Relaxed structures: Fm-3m Ni(111) on Fm-3m TiN(100)

5 cells of Ni(111) on 3 of TiN(100), with [1-21] along [001]; the film is strained by +3.5% and −0.4% in the plane and −1.7% along its normal. The learned potential PET-MAD placed the film on the substrate, for up to three pairs of terminations. DFT then relaxed up to 6 Å on each side of the interface, with the rest of the substrate held and the rest of the film rigid, and the same atoms of each slab alone.

The strained slab of Fm-3m Ni(111) alone (Ni30), relaxed in r2SCAN+rVV10:
30
Lattice="2.9929 2.9929 0 -5.9858 2.9929 0 0 0 23.04" pbc="T T F"
Ni -0.299 0.861 6.584
Ni -2.095 2.656 6.584
Ni 0.3 3.255 6.584
Ni -3.89 4.452 6.584
Ni -1.496 5.051 6.584
Ni -1.686 1.268 8.54
Ni 0.709 1.866 8.54
Ni -3.482 3.063 8.54
Ni -1.087 3.662 8.54
Ni -2.883 5.458 8.54
Ni -3.071 1.681 10.517
Ni -0.677 2.28 10.517
Ni 1.717 2.878 10.517
Ni -4.867 3.477 10.517
Ni -2.473 4.075 10.517
Ni -0.273 0.887 12.504
Ni -2.068 2.683 12.504
Ni 0.326 3.281 12.504
Ni -3.864 4.479 12.504
Ni -1.47 5.077 12.504
Ni -1.669 1.286 14.472
Ni 0.725 1.885 14.472
Ni -3.465 3.082 14.472
Ni -1.071 3.68 14.472
Ni -2.866 5.476 14.472
Ni -3.066 1.685 16.44
Ni -0.672 2.284 16.44
Ni 1.723 2.882 16.44
Ni -4.862 3.481 16.44
Ni -2.467 4.08 16.44
